Relaxed structures from a DFT study of the reaction Ga(CH3)2* → GaCH3* + CH3* (decomposition of an adsorbed fragment; the group's CH3 moves to a surface Si atom that is three or more bonds from its site, and its Ga atom bonds to a surface Si atom that is two bonds from its site) at the two atoms of one dimer (Si-Ga(CH3)2 and Si-CH3) on otherwise clean Si(001)-2×1

They can include metastable forms and reference structures, such as a clean host or a free molecule. Learned potentials proposed many of the starting structures, and made any amorphous part.

A slab (C3GaH41Si112), relaxed in r2SCAN+rVV10 with the first 64 atoms held:
157
Lattice="15.3748 0 0 0 15.3748 0 0 0 27.5" pbc="T T F"
H 1.922 0.789 6
H 5.766 0.789 6
H 9.609 0.789 6
H 13.453 0.789 6
H 1.922 3.055 6
H 5.766 3.055 6
H 9.609 3.055 6
H 13.453 3.055 6
H 1.922 4.633 6
H 5.766 4.633 6
H 9.609 4.633 6
H 13.453 4.633 6
H 1.922 6.899 6
H 5.766 6.899 6
H 9.609 6.899 6
H 13.453 6.899 6
H 1.922 8.476 6
H 5.766 8.476 6
H 9.609 8.476 6
H 13.453 8.476 6
H 1.922 10.742 6
H 5.766 10.742 6
H 9.609 10.742 6
H 13.453 10.742 6
H 1.922 12.32 6
H 5.766 12.32 6
H 9.609 12.32 6
H 13.453 12.32 6
H 1.922 14.586 6
H 5.766 14.586 6
H 9.609 14.586 6
H 13.453 14.586 6
Si 1.922 1.922 6.968
Si 5.766 1.922 6.968
Si 9.609 1.922 6.968
Si 13.453 1.922 6.968
Si 1.922 5.766 6.968
Si 5.766 5.766 6.968
Si 9.609 5.766 6.968
Si 13.453 5.766 6.968
Si 1.922 9.609 6.968
Si 5.766 9.609 6.968
Si 9.609 9.609 6.968
Si 13.453 9.609 6.968
Si 1.922 13.453 6.968
Si 5.766 13.453 6.968
Si 9.609 13.453 6.968
Si 13.453 13.453 6.968
Si 0 1.922 8.327
Si 3.844 1.922 8.327
Si 7.687 1.922 8.327
Si 11.531 1.922 8.327
Si 0 5.766 8.327
Si 3.844 5.766 8.327
Si 7.687 5.766 8.327
Si 11.531 5.766 8.327
Si 0 9.609 8.327
Si 3.844 9.609 8.327
Si 7.687 9.609 8.327
Si 11.531 9.609 8.327
Si 0 13.453 8.327
Si 3.844 13.453 8.327
Si 7.687 13.453 8.327
Si 11.531 13.453 8.327
Si 15.309 0.002 9.679
Si 3.908 3.845 9.687
Si 7.671 3.845 9.691
Si 11.574 3.85 9.698
Si 15.349 3.844 9.69
Si 3.861 7.683 9.679
Si 7.637 7.688 9.681
Si 11.565 7.678 9.672
Si 15.318 7.685 9.677
Si 3.902 11.537 9.674
Si 7.667 11.532 9.678
Si 11.596 11.538 9.674
Si 15.359 11.533 9.682
Si 3.869 15.373 9.694
Si 7.63 15.372 9.693
Si 11.531 15.37 9.696
Si 1.889 0.004 10.937
Si 1.949 3.845 10.941
Si 1.895 7.687 10.937
Si 9.605 7.668 10.923
Si 1.952 11.535 10.936
Si 9.64 11.542 10.923
Si 9.618 3.859 10.981
Si 9.57 15.351 10.984
Si 13.421 0.007 11.135
Si 13.469 3.848 11.149
Si 5.74 7.677 11.125
Si 13.438 7.678 11.131
Si 5.782 11.55 11.124
Si 13.481 11.533 11.131
Si 5.796 3.845 11.152
Si 5.749 15.366 11.162
Si 9.701 9.605 12.183
Si 1.917 1.922 12.268
Si 9.598 1.918 12.289
Si 1.915 5.768 12.268
Si 9.602 5.791 12.31
Si 1.935 9.611 12.259
Si 9.546 13.415 12.31
Si 1.913 13.457 12.263
Si 5.756 9.613 12.488
Si 13.475 9.606 12.522
Si 13.451 13.458 12.532
Si 5.768 1.923 12.563
Si 13.442 1.922 12.555
Si 5.765 5.774 12.563
Si 13.432 5.768 12.56
Si 5.779 13.442 12.582
Si 7.853 9.608 13.566
Si 11.448 9.602 13.749
Si 0.099 1.818 13.802
Si 7.791 1.82 13.829
Si 3.733 2.031 13.805
Si 11.417 2.027 13.822
Si 3.732 5.663 13.802
Si 11.395 5.734 13.81
Si 0.095 5.877 13.8
Si 0.115 9.5 13.785
Si 3.753 9.723 13.791
Si 3.729 13.353 13.793
Si 11.414 13.391 13.768
Si 0.095 13.568 13.799
Si 7.771 5.871 13.865
Si 7.788 13.448 13.897
Si 2.845 0.003 14.538
Si 10.498 0.012 14.548
Si 0.981 3.849 14.536
Si 2.857 7.697 14.53
Si 0.981 11.535 14.518
Si 8.697 3.844 14.574
Si 10.871 7.701 15.006
Si 8.469 7.831 15.033
Si 8.397 11.413 15.014
Si 10.799 11.481 15.017
Si 10.917 3.872 15.227
Si 3.202 11.538 15.241
Si 0.62 0.004 15.262
Si 3.205 3.848 15.258
Si 0.632 7.695 15.257
Si 8.294 15.353 15.25
Ga 7.455 9.608 16.38
H 12.669 7.766 16.721
H 5.063 8.818 16.664
H 12.613 11.529 16.723
C 11.581 7.67 16.753
C 11.522 11.564 16.757
H 11.337 6.719 17.233
H 11.223 12.495 17.242
C 5.723 9.431 17.284
H 11.178 8.476 17.367
H 11.17 10.733 17.37
H 5.249 10.392 17.473
H 5.881 8.905 18.228

A slab (C3GaH41Si112), relaxed in r2SCAN+rVV10 with the first 64 atoms held:
157
Lattice="15.3748 0 0 0 15.3748 0 0 0 27.5" pbc="T T F"
H 1.922 0.789 6
H 5.766 0.789 6
H 9.609 0.789 6
H 13.453 0.789 6
H 1.922 3.055 6
H 5.766 3.055 6
H 9.609 3.055 6
H 13.453 3.055 6
H 1.922 4.633 6
H 5.766 4.633 6
H 9.609 4.633 6
H 13.453 4.633 6
H 1.922 6.899 6
H 5.766 6.899 6
H 9.609 6.899 6
H 13.453 6.899 6
H 1.922 8.476 6
H 5.766 8.476 6
H 9.609 8.476 6
H 13.453 8.476 6
H 1.922 10.742 6
H 5.766 10.742 6
H 9.609 10.742 6
H 13.453 10.742 6
H 1.922 12.32 6
H 5.766 12.32 6
H 9.609 12.32 6
H 13.453 12.32 6
H 1.922 14.586 6
H 5.766 14.586 6
H 9.609 14.586 6
H 13.453 14.586 6
Si 1.922 1.922 6.968
Si 5.766 1.922 6.968
Si 9.609 1.922 6.968
Si 13.453 1.922 6.968
Si 1.922 5.766 6.968
Si 5.766 5.766 6.968
Si 9.609 5.766 6.968
Si 13.453 5.766 6.968
Si 1.922 9.609 6.968
Si 5.766 9.609 6.968
Si 9.609 9.609 6.968
Si 13.453 9.609 6.968
Si 1.922 13.453 6.968
Si 5.766 13.453 6.968
Si 9.609 13.453 6.968
Si 13.453 13.453 6.968
Si 0 1.922 8.327
Si 3.844 1.922 8.327
Si 7.687 1.922 8.327
Si 11.531 1.922 8.327
Si 0 5.766 8.327
Si 3.844 5.766 8.327
Si 7.687 5.766 8.327
Si 11.531 5.766 8.327
Si 0 9.609 8.327
Si 3.844 9.609 8.327
Si 7.687 9.609 8.327
Si 11.531 9.609 8.327
Si 0 13.453 8.327
Si 3.844 13.453 8.327
Si 7.687 13.453 8.327
Si 11.531 13.453 8.327
Si 15.308 0.002 9.679
Si 3.908 3.845 9.687
Si 7.67 3.845 9.692
Si 11.573 3.85 9.698
Si 15.349 3.844 9.689
Si 3.861 7.683 9.68
Si 7.637 7.688 9.681
Si 11.566 7.678 9.671
Si 15.318 7.685 9.677
Si 3.902 11.537 9.673
Si 7.667 11.532 9.679
Si 11.597 11.538 9.673
Si 15.359 11.532 9.682
Si 3.869 15.373 9.695
Si 7.63 15.372 9.693
Si 11.531 15.37 9.696
Si 1.888 0.003 10.935
Si 1.949 3.845 10.941
Si 1.895 7.687 10.938
Si 9.606 7.668 10.922
Si 1.953 11.535 10.937
Si 9.641 11.543 10.922
Si 9.618 3.859 10.982
Si 9.569 15.351 10.985
Si 13.42 0.007 11.134
Si 13.469 3.849 11.149
Si 5.739 7.677 11.125
Si 13.438 7.678 11.131
Si 13.482 11.533 11.13
Si 5.781 11.55 11.124
Si 5.796 3.845 11.152
Si 5.748 15.366 11.164
Si 9.701 9.605 12.181
Si 1.915 1.922 12.267
Si 9.598 1.918 12.29
Si 1.915 5.768 12.268
Si 9.602 5.792 12.309
Si 1.936 9.612 12.262
Si 9.545 13.414 12.31
Si 1.91 13.458 12.262
Si 5.756 9.614 12.488
Si 13.474 9.605 12.522
Si 13.45 13.458 12.53
Si 5.767 1.923 12.565
Si 13.443 1.922 12.554
Si 5.763 5.774 12.563
Si 13.432 5.769 12.56
Si 5.779 13.442 12.584
Si 7.855 9.609 13.564
Si 11.448 9.602 13.749
Si 0.099 1.817 13.803
Si 7.791 1.819 13.832
Si 3.73 2.034 13.804
Si 11.419 2.027 13.821
Si 3.73 5.664 13.803
Si 11.394 5.736 13.81
Si 0.095 5.877 13.8
Si 0.114 9.499 13.785
Si 3.756 9.724 13.797
Si 3.726 13.355 13.791
Si 11.414 13.389 13.766
Si 0.093 13.571 13.798
Si 7.77 5.87 13.863
Si 7.789 13.443 13.899
Si 2.841 0.006 14.536
Si 10.506 0.011 14.548
Si 0.98 3.849 14.536
Si 2.857 7.699 14.532
Si 0.973 11.536 14.518
Si 8.697 3.843 14.573
Si 10.868 7.702 15.007
Si 8.465 7.832 15.031
Si 8.395 11.407 15.018
Si 10.797 11.481 15.017
Si 10.917 3.872 15.225
Si 3.193 11.542 15.239
Si 8.302 15.349 15.246
Si 0.617 0.004 15.267
Si 3.205 3.849 15.261
Si 0.63 7.694 15.257
Ga 7.456 9.599 16.396
H 12.664 7.748 16.726
H 12.613 11.559 16.72
C 11.574 7.667 16.755
C 11.522 11.569 16.757
H 5.223 8.556 17.052
H 5.113 10.335 17.15
H 11.316 6.722 17.237
H 11.202 12.49 17.247
C 5.745 9.469 17.344
H 11.181 8.481 17.366
H 11.19 10.727 17.365
H 5.951 9.419 18.416
